Relaxed point defects in Zn2GeSiP4 (I-4)

Each is one defect in a periodic cell, named by the atoms that it adds and removes. Nearby atoms may have rearranged, and its site needn't be the most stable one. Unless it was free, the lattice is the bulk crystal's, which may come from another functional.

Si in place of one Zn atom (Ge6P24Si7Zn11, charge +2), loosely relaxed in r2SCAN+rVV10:
48
Lattice="2.6983 -8.0949 -5.2826 2.6983 8.0949 -5.2826 8.0949 -2.6983 5.2826" pbc="T T T"
Zn 5.437 -2.696 -7.918
Si 8.082 -0.049 -7.91
Zn 5.353 2.717 -7.917
P 4.007 -4.08 -6.648
P 6.767 -1.305 -6.604
P 4.018 1.301 -6.625
Ge 5.399 -5.382 -5.338
Zn 8.074 -2.736 -5.271
Ge 5.38 0.002 -5.267
Zn 2.713 2.71 -5.285
Zn 8.075 2.69 -5.298
Ge 10.756 0.008 -5.233
Ge 5.411 5.393 -5.234
P 4.051 -6.804 -3.968
P 12.134 -3.979 -3.965
P 6.659 -4.042 -3.918
P 4.079 -1.39 -3.927
P 9.466 -1.397 -3.929
P 6.691 1.382 -3.938
P 4.101 4.009 -3.925
Zn 2.713 0.035 -2.651
Si 5.404 2.687 -2.651
Si 10.736 2.704 -2.665
Zn 8.098 -5.397 -2.649
Si 5.381 -2.696 -2.647
Si 10.793 -2.653 -2.639
Zn 8.065 -0.004 -2.641
Zn 8.097 5.354 -2.647
P 6.712 -6.81 -1.374
P 4.056 -3.982 -1.363
P 9.492 -3.997 -1.383
P 6.698 -1.407 -1.352
P 9.481 1.384 -1.365
P 9.504 -9.418 -1.319
P 1.287 -1.362 -1.326
P 4.095 1.399 -1.349
P 6.707 3.985 -1.346
Zn 10.786 -5.381 -0.01
Ge 8.104 -2.693 -0.033
Zn 5.42 0.016 0.008
Ge 8.102 2.677 -0.045
P 6.793 -4.076 1.309
P 9.408 -1.319 1.325
P 9.387 -6.681 1.35
P 4.019 -1.301 1.369
P 6.826 1.32 1.37
Si 8.151 -0.006 2.617
Si 8.094 -2.696 5.275

Si in place of one Zn atom (Ge6P24Si7Zn11, charge +1, atomic moments summing to 0.4 μB), loosely relaxed in r2SCAN+rVV10:
48
Lattice="2.6983 -8.0949 -5.2826 2.6983 8.0949 -5.2826 8.0949 -2.6983 5.2826" pbc="T T T"
Zn 5.444 -2.691 -7.952
Si 8.061 -0.026 -7.935
Zn 5.348 2.708 -7.939
P 4.009 -4.078 -6.666
P 6.764 -1.297 -6.616
P 4.019 1.3 -6.622
Ge 5.39 -5.385 -5.346
Zn 8.088 -2.717 -5.285
Ge 5.38 -0.004 -5.262
Zn 2.714 2.705 -5.27
Zn 8.08 2.698 -5.26
P 4.028 -6.811 -4.002
P 6.668 -4.029 -3.951
P 12.146 -3.958 -3.99
P 4.076 -1.401 -3.919
P 9.476 -1.373 -3.939
P 6.692 1.376 -3.924
P 4.128 4.001 -3.928
Zn 8.084 -5.387 -2.661
Si 10.8 -2.642 -2.663
Si 5.39 -2.717 -2.649
Zn 2.696 0.009 -2.629
Zn 8.075 -0.011 -2.632
Si 5.4 2.681 -2.642
Si 10.757 2.727 -2.632
Zn 8.112 5.38 -2.609
P 6.636 -6.741 -1.395
P 4.111 -4.049 -1.375
P 9.499 -3.993 -1.394
P 9.487 1.388 -1.354
P 9.491 -9.391 -1.26
P 1.31 -1.389 -1.263
P 6.698 -1.418 -1.348
P 4.092 1.386 -1.342
P 6.713 3.975 -1.34
Ge 8.017 -8.021 -0.003
Zn 10.779 -5.391 -0.009
Ge 2.766 -2.75 0.007
Ge 8.107 -2.702 -0.025
Zn 5.409 -0.006 0.021
Ge 8.108 2.674 -0.029
P 6.795 -4.064 1.341
P 9.408 -1.327 1.34
P 9.364 -6.666 1.365
P 4.012 -1.317 1.387
P 6.819 1.309 1.378
Si 8.13 -0.027 2.637
Si 8.088 -2.689 5.204

Ge in place of one Zn atom (Ge7P24Si6Zn11, charge +2), relaxed in r2SCAN+rVV10:
48
Lattice="2.6983 -8.0949 -5.2826 2.6983 8.0949 -5.2826 8.0949 -2.6983 5.2826" pbc="T T T"
Zn 5.44 -2.713 -7.914
Si 8.093 -0.047 -7.904
Zn 5.354 2.724 -7.916
P 4.006 -4.086 -6.641
P 6.766 -1.303 -6.611
P 4.021 1.302 -6.629
Ge 5.415 -5.373 -5.337
Zn 8.076 -2.725 -5.273
Ge 5.383 0.002 -5.269
Zn 2.708 2.704 -5.286
Zn 8.074 2.692 -5.292
Ge 10.752 0.016 -5.237
Ge 5.419 5.385 -5.24
P 4.093 -6.765 -3.933
P 6.67 -4.031 -3.917
P 12.094 -4.025 -3.928
P 4.084 -1.388 -3.93
P 9.471 -1.395 -3.93
P 6.692 1.381 -3.937
P 4.103 4.004 -3.933
Zn 2.721 0.037 -2.656
Si 5.403 2.687 -2.653
Si 10.738 2.696 -2.67
Zn 8.082 5.351 -2.656
Zn 8.098 -5.392 -2.646
Si 5.384 -2.693 -2.646
Si 10.785 -2.657 -2.631
Zn 8.069 -0.004 -2.642
P 9.464 -9.392 -1.353
P 6.71 -6.801 -1.368
P 4.064 -3.985 -1.362
P 9.486 -3.995 -1.372
P 1.322 -1.395 -1.359
P 6.701 -1.405 -1.351
P 9.48 1.385 -1.363
P 4.097 1.398 -1.35
P 6.699 3.988 -1.347
Zn 10.789 -5.379 -0.009
Ge 8.1 -2.693 -0.025
Zn 5.42 0.012 0.005
Ge 8.085 2.67 -0.049
Ge 10.791 5.395 0.001
P 9.388 -6.682 1.345
P 6.791 -4.076 1.316
P 9.404 -1.319 1.331
P 4.015 -1.3 1.361
P 6.815 1.32 1.368
Si 8.144 0.001 2.614

Ge in place of one Zn atom (Ge7P24Si6Zn11, charge +1, atomic moments summing to 0.5 μB), relaxed in r2SCAN+rVV10:
48
Lattice="2.6983 -8.0949 -5.2826 2.6983 8.0949 -5.2826 8.0949 -2.6983 5.2826" pbc="T T T"
Zn 5.442 -2.709 -7.912
Si 8.087 -0.034 -7.927
Zn 5.357 2.7 -7.919
P 4.009 -4.083 -6.642
P 6.783 -1.3 -6.619
P 4.01 1.297 -6.615
Ge 5.391 -5.391 -5.32
Zn 8.086 -2.713 -5.268
Ge 5.396 0 -5.276
Ge 10.749 0.043 -5.272
Zn 2.701 2.701 -5.27
Zn 8.09 2.686 -5.269
P 4.072 -6.791 -3.946
P 6.67 -4.024 -3.932
P 12.06 -4.033 -3.869
P 4.092 -1.386 -3.941
P 9.486 -1.379 -3.935
P 6.694 1.38 -3.922
P 4.113 4.008 -3.937
Zn 2.734 0.039 -2.672
Si 10.783 2.685 -2.658
Zn 8.089 -5.385 -2.643
Si 5.385 -2.7 -2.647
Si 10.773 -2.665 -2.62
Zn 8.085 -0.003 -2.63
Si 5.402 2.696 -2.647
Zn 8.085 5.385 -2.64
P 9.426 -9.31 -1.372
P 6.68 -6.782 -1.373
P 4.101 -4.03 -1.364
P 9.468 -3.981 -1.355
P 1.425 -1.467 -1.398
P 6.697 -1.406 -1.349
P 4.091 1.407 -1.349
P 9.489 1.4 -1.349
P 6.705 4 -1.348
Ge 10.765 5.341 -0.072
Zn 10.785 -5.377 -0.016
Ge 2.754 -2.743 0.009
Ge 8.077 -2.697 0.001
Zn 5.406 0.007 -0.003
Ge 8.087 2.691 -0.028
P 9.391 -6.698 1.337
P 4.011 -1.311 1.346
P 6.797 1.329 1.35
P 6.792 -4.082 1.366
P 9.382 -1.309 1.352
Si 8.109 0.031 2.616

P in place of one Si atom (Ge12P49Si11Zn24, charge +1), relaxed in r2SCAN+rVV10:
96
Lattice="-8.0949 -8.0949 -5.2826 8.0949 -8.0949 -5.2826 5.3966 -5.3966 10.5653" pbc="T T T"
P 1.411 -14.881 -9.218
Zn 0.002 -13.496 -7.937
P 1.391 -17.474 -6.618
P -4.001 -12.091 -6.616
P 1.387 -12.092 -6.641
Zn 2.7 -13.466 -5.278
Ge -5.394 -10.79 -5.278
Ge 0.027 -10.79 -5.286
Ge 5.402 -10.785 -5.286
Zn -2.701 -8.088 -5.27
Zn 8.095 -8.094 -5.28
P 4.097 -17.569 -3.938
P 1.276 -14.78 -3.911
P -1.273 -12.206 -3.913
P 4.111 -12.174 -3.932
P -4.093 -9.415 -3.924
P 1.298 -9.401 -3.931
P 6.695 -9.408 -3.931
P -1.296 -6.772 -3.929
P 4.098 -6.784 -3.939
Zn 2.703 -10.789 -2.661
Zn 2.706 -16.198 -2.619
P 0.004 -13.49 -2.64
Si 5.406 -13.488 -2.641
Zn -2.696 -10.794 -2.616
Zn 8.094 -10.788 -2.63
Si -5.391 -8.091 -2.634
Si 0.003 -8.079 -2.641
Si 5.389 -8.102 -2.65
Zn -2.7 -5.394 -2.629
Zn 2.706 -5.389 -2.649
P 4.087 -20.189 -1.356
P -1.282 -14.767 -1.372
P 4.094 -14.79 -1.352
P 1.287 -12.214 -1.37
P -1.311 -9.376 -1.354
P 1.314 -6.784 -1.352
P 6.704 -6.8 -1.36
P -1.309 -3.984 -1.352
P 6.71 -12.197 -1.347
P 4.08 -9.396 -1.346
P -4.093 -6.795 -1.334
Zn 0.028 -16.2 -0.003
Zn 5.401 -16.197 0.008
Ge -2.694 -13.463 0.003
Ge 2.701 -13.523 0.001
Ge 8.091 -13.498 -0.001
Zn -0.024 -10.782 -0.002
Zn 5.394 -10.799 0.001
Zn 10.79 -10.795 0.007
Ge -2.699 -8.087 0.004
Ge 2.695 -8.09 -0.01
Ge 8.071 -8.096 -0.005
Zn -0.003 -5.385 0.005
Zn 5.394 -5.423 0.004
P 3.989 -17.506 1.348
P 3.984 -12.115 1.341
P 9.386 -12.111 1.344
P 1.407 -9.486 1.331
P -1.399 -6.709 1.348
P 1.401 -14.881 1.36
P 6.799 -14.88 1.352
P -1.4 -12.097 1.359
P 6.801 -9.485 1.35
P 3.982 -6.708 1.352
P 1.403 -4.072 1.355
Si 8.103 -16.189 2.636
Zn 5.395 -13.5 2.644
Zn 10.799 -13.493 2.626
Si 2.703 -10.788 2.636
Si 8.096 -10.802 2.64
Zn 0.005 -8.097 2.631
Zn 5.397 -8.094 2.616
Si 2.69 -5.393 2.643
Si 2.704 -16.197 2.652
Zn 0.004 -13.488 2.652
Si -2.703 -10.781 2.651
P 9.414 -14.894 3.923
P 1.396 -12.081 3.933
P 6.773 -12.086 3.931
P -1.379 -9.492 3.929
P 4.018 -9.486 3.928
P 9.412 -9.511 3.927
P 1.385 -6.693 3.93
P 4.008 -4.1 3.931
P 4.005 -14.902 3.951
Zn 8.096 -13.491 5.269
Ge 0.001 -10.791 5.28
Ge 5.394 -10.786 5.283
Ge 10.8 -10.805 5.281
Zn 2.692 -8.095 5.283
P 1.299 -9.414 6.633
P 6.695 -9.394 6.62
P 4.117 -6.784 6.612
Si 5.404 -8.087 7.924
P 6.714 -6.797 9.218

P in place of one Ge atom (Ge11P49Si12Zn24, charge +1), relaxed in r2SCAN+rVV10:
96
Lattice="-8.0949 -8.0949 -5.2826 8.0949 -8.0949 -5.2826 5.3966 -5.3966 10.5653" pbc="T T T"
P 1.398 -14.871 -9.223
Zn 0.031 -13.499 -7.899
P 1.329 -17.429 -6.57
P -3.997 -12.095 -6.623
P 1.399 -12.076 -6.626
P 0.004 -16.189 -5.285
Zn -2.687 -13.488 -5.256
Zn 2.705 -13.501 -5.305
Ge -5.393 -10.795 -5.274
Ge 0.012 -10.772 -5.285
Ge 5.392 -10.804 -5.292
Zn -2.707 -8.089 -5.258
P 1.243 -14.865 -4
P 4.115 -17.575 -3.941
P -1.286 -12.162 -3.936
P 4.096 -12.19 -3.931
P -4.124 -9.407 -3.903
P 1.304 -9.381 -3.939
P 6.695 -9.418 -3.938
P -1.284 -6.768 -3.939
P 4.135 -6.77 -3.904
Zn 2.701 -16.209 -2.66
Si -0.024 -13.502 -2.655
Zn 2.7 -10.785 -2.662
Zn -2.69 -5.386 -2.655
Si 5.397 -13.501 -2.642
Zn -2.694 -10.786 -2.638
Zn 8.07 -10.789 -2.616
Si -5.407 -8.059 -2.63
Si 0.007 -8.075 -2.64
Si 5.415 -8.122 -2.63
Zn 2.703 -5.394 -2.632
P 4.092 -20.182 -1.354
P 4.075 -14.799 -1.364
P 1.327 -12.22 -1.389
P -1.3 -9.384 -1.36
P 4.076 -9.387 -1.351
P -4.067 -6.795 -1.356
P -1.306 -3.993 -1.352
P -1.318 -14.785 -1.348
P 6.705 -12.209 -1.341
P 6.771 -6.852 -1.282
P 1.314 -6.783 -1.34
Ge 2.72 -18.888 0.007
Zn 0.002 -16.179 0.012
Zn 5.389 -16.202 0.007
Ge -2.704 -13.48 0.005
Ge 2.714 -13.488 -0.009
Ge 8.096 -13.503 0.003
Zn 0.013 -10.803 -0.027
Zn 5.398 -10.78 -0.018
Zn 10.788 -10.79 0.023
Ge -2.683 -8.095 -0.005
Ge 2.691 -8.089 -0.001
Zn 0 -5.381 0.019
P 1.42 -14.867 1.348
P -1.389 -12.104 1.339
P 4.012 -12.098 1.349
P 1.408 -9.492 1.339
P 6.861 -9.418 1.284
P 3.982 -6.699 1.346
P 4.004 -17.521 1.382
P 6.796 -14.88 1.351
P 9.398 -12.118 1.35
P -1.399 -6.711 1.351
P 1.4 -4.059 1.375
Si 8.108 -16.184 2.635
Zn 0.008 -13.49 2.637
Zn 5.403 -13.492 2.648
Zn 10.808 -13.502 2.644
Si -2.685 -10.796 2.637
Si 2.706 -10.794 2.64
Si 8.14 -10.774 2.631
Zn 0.007 -8.101 2.633
Zn 5.403 -8.07 2.618
Si 2.703 -16.186 2.65
Si 2.695 -5.384 2.65
P 4.005 -14.884 3.943
P 9.411 -14.888 3.933
P 1.392 -12.088 3.935
P 6.797 -12.056 3.908
P -1.386 -9.492 3.925
P 4.038 -9.493 3.902
P 9.422 -9.486 3.944
P 1.388 -6.692 3.928
P 4.006 -4.083 3.932
Zn 8.113 -13.464 5.282
Ge 0.001 -10.784 5.272
Ge 5.407 -10.782 5.276
Zn 2.712 -8.1 5.263
P 1.301 -9.406 6.62
P 6.7 -9.407 6.634
P 4.105 -6.787 6.624
Si 5.403 -8.091 7.923
P 6.724 -6.804 9.211
Zn 5.402 -5.405 10.556
